Relaxed structures: Fm-3m Pt(100) on Fd-3m PrMg2(100)

5 cells of Pt(100) on 1 of PrMg2(100), with [031] along [011]; the film is strained by −1.3% and −1.3% in the plane and +2.1% along its normal. The learned potential PET-MAD placed the film on the substrate, for up to three pairs of terminations. DFT then relaxed up to 6 Å on each side of the interface, with the rest of the substrate held and the rest of the film rigid, and the same atoms of each slab alone.

The interface (Mg12Pr6Pt30), relaxed in r2SCAN+rVV10:
48
Lattice="6.1441 0 0 0 6.1441 0 0 0 38.4" pbc="T T F"
Mg 1.541 3.07 7.695
Mg 4.595 3.073 7.694
Pr 3.062 6.139 8.737
Mg 6.138 1.518 9.765
Mg 6.142 4.627 9.766
Pr 3.066 3.075 10.734
Mg 1.537 0.002 11.936
Mg 4.606 6.142 11.941
Pr 0 3.072 13.028
Mg 3.072 1.536 14.114
Mg 3.072 4.608 14.114
Pr 6.133 0.013 15.302
Mg 1.405 3.113 16.065
Mg 4.638 3.029 16.204
Pr 3.131 6.046 18.024
Mg 6.105 4.594 18.514
Mg 5.952 1.465 18.824
Pr 2.735 2.899 18.861
Pt 1.677 0.815 20.589
Pt 0.453 3.299 20.741
Pt 5.356 5.726 20.684
Pt 2.91 4.667 20.848
Pt 4.24 1.98 20.891
Pt 6.053 1.446 22.834
Pt 2.311 2.687 22.785
Pt 4.783 3.924 22.814
Pt 1.073 5.165 22.791
Pt 3.545 0.247 22.864
Pt 1.709 0.852 24.82
Pt 4.167 2.092 24.812
Pt 0.483 3.307 24.804
Pt 2.927 4.537 24.801
Pt 5.397 5.758 24.812
Pt 3.548 0.235 26.793
Pt 6.006 1.464 26.793
Pt 2.319 2.692 26.793
Pt 4.777 3.921 26.793
Pt 1.091 5.15 26.793
Pt 1.704 0.848 28.792
Pt 4.162 2.077 28.792
Pt 0.476 3.305 28.792
Pt 2.933 4.534 28.792
Pt 5.391 5.763 28.792
Pt 3.546 0.234 30.742
Pt 6.003 1.463 30.742
Pt 2.317 2.692 30.742
Pt 4.775 3.921 30.742
Pt 1.088 5.149 30.742

The strained slab of Fm-3m Pt(100) alone (Pt30), relaxed in r2SCAN+rVV10:
30
Lattice="6.1441 0 0 0 6.1441 0 0 0 23.04" pbc="T T F"
Pt 1.673 0.82 6.592
Pt 4.131 2.049 6.592
Pt 0.444 3.278 6.592
Pt 2.902 4.506 6.592
Pt 5.36 5.735 6.592
Pt 3.517 0.205 8.536
Pt 5.974 1.434 8.536
Pt 2.288 2.663 8.536
Pt 4.745 3.892 8.536
Pt 1.059 5.121 8.536
Pt 1.674 0.82 10.521
Pt 4.131 2.049 10.521
Pt 0.445 3.277 10.521
Pt 2.902 4.506 10.521
Pt 5.36 5.735 10.521
Pt 3.517 0.205 12.515
Pt 5.975 1.434 12.515
Pt 2.288 2.663 12.515
Pt 4.746 3.892 12.515
Pt 1.06 5.121 12.515
Pt 1.673 0.819 14.515
Pt 4.131 2.047 14.515
Pt 0.445 3.276 14.515
Pt 2.902 4.505 14.515
Pt 5.36 5.734 14.515
Pt 3.515 0.205 16.464
Pt 5.972 1.434 16.464
Pt 2.286 2.663 16.464
Pt 4.744 3.892 16.464
Pt 1.057 5.12 16.464

The interface (Mg12Pr6Pt30), relaxed in r2SCAN+rVV10:
48
Lattice="6.1441 0 0 0 6.1441 0 0 0 38.4" pbc="T T F"
Mg 1.847 3.063 7.507
Pr 3.097 6.136 8.529
Mg 0.009 1.538 9.442
Mg 0.01 4.601 9.442
Pr 3.037 3.074 10.508
Mg 4.614 6.143 11.649
Mg 1.535 0 11.656
Pr 6.14 3.071 12.77
Mg 3.072 1.536 13.821
Mg 3.072 4.608 13.821
Pr 6.008 6.099 15.25
Mg 1.463 3.126 15.801
Mg 4.543 2.992 16.301
Pr 2.905 6.064 16.713
Pr 1.141 2.129 18.745
Mg 0.08 5.09 18.926
Mg 4.456 1.186 19.196
Mg 3.563 3.958 19.155
Pt 5.392 3.131 20.826
Pt 1.672 4.365 20.913
Pt 0.432 0.636 20.993
Pt 2.886 1.918 21.04
Pt 4.14 5.578 21.047
Pt 2.277 0.037 23.023
Pt 4.765 1.288 23.035
Pt 1.046 2.512 23.018
Pt 3.52 3.722 23.023
Pt 5.975 4.927 23.019
Pt 0.454 0.653 25.011
Pt 2.909 1.885 25.01
Pt 5.361 3.107 25.023
Pt 1.668 4.341 25.011
Pt 4.132 5.565 25.004
Pt 2.292 0.039 26.993
Pt 4.75 1.268 26.993
Pt 1.063 2.497 26.993
Pt 3.521 3.725 26.993
Pt 5.978 4.954 26.993
Pt 0.448 0.652 28.992
Pt 2.906 1.881 28.992
Pt 5.363 3.11 28.992
Pt 1.677 4.339 28.992
Pt 4.135 5.567 28.992
Pt 2.289 0.039 30.941
Pt 4.747 1.267 30.941
Pt 1.061 2.496 30.941
Pt 3.518 3.725 30.941
Pt 5.976 4.954 30.941

The interface (Mg12Pr6Pt30), relaxed in r2SCAN+rVV10:
48
Lattice="6.1441 0 0 0 6.1441 0 0 0 38.4" pbc="T T F"
Pr 0.006 6.138 7.52
Mg 1.548 3.069 8.288
Mg 4.587 3.068 8.291
Pr 3.071 6.138 9.35
Mg 0.001 1.532 10.497
Mg 0.004 4.61 10.499
Pr 3.069 3.075 11.581
Mg 1.536 0 12.67
Mg 4.608 0 12.67
Pr 0 3.072 13.756
Mg 3.076 1.534 14.884
Mg 3.078 4.627 14.886
Pr 0.005 0.014 15.871
Mg 1.522 3.058 16.989
Mg 4.627 3.116 17.012
Pr 3.104 0.023 18.59
Mg 5.897 1.494 19.115
Mg 0.311 4.697 19.111
Pt 3.724 1.924 20.736
Pt 2.492 4.281 20.745
Pt 1.317 0.614 20.901
Pt 4.901 5.589 20.902
Pt 0.037 3.1 21.074
Pt 3.11 0.03 22.91
Pt 5.541 1.246 22.942
Pt 1.913 2.467 22.913
Pt 4.306 3.734 22.914
Pt 0.678 4.957 22.942
Pt 1.266 0.639 24.921
Pt 3.717 1.878 24.912
Pt 0.038 3.102 24.904
Pt 2.503 4.326 24.912
Pt 4.954 5.564 24.921
Pt 3.11 0.03 26.899
Pt 5.568 1.259 26.899
Pt 1.881 2.488 26.899
Pt 4.339 3.717 26.899
Pt 0.652 4.945 26.899
Pt 1.266 0.643 28.899
Pt 3.724 1.872 28.899
Pt 0.037 3.101 28.899
Pt 2.495 4.33 28.899
Pt 4.953 5.559 28.899
Pt 3.108 0.03 30.848
Pt 5.565 1.259 30.848
Pt 1.879 2.487 30.848
Pt 4.336 3.716 30.848
Pt 0.65 4.945 30.848
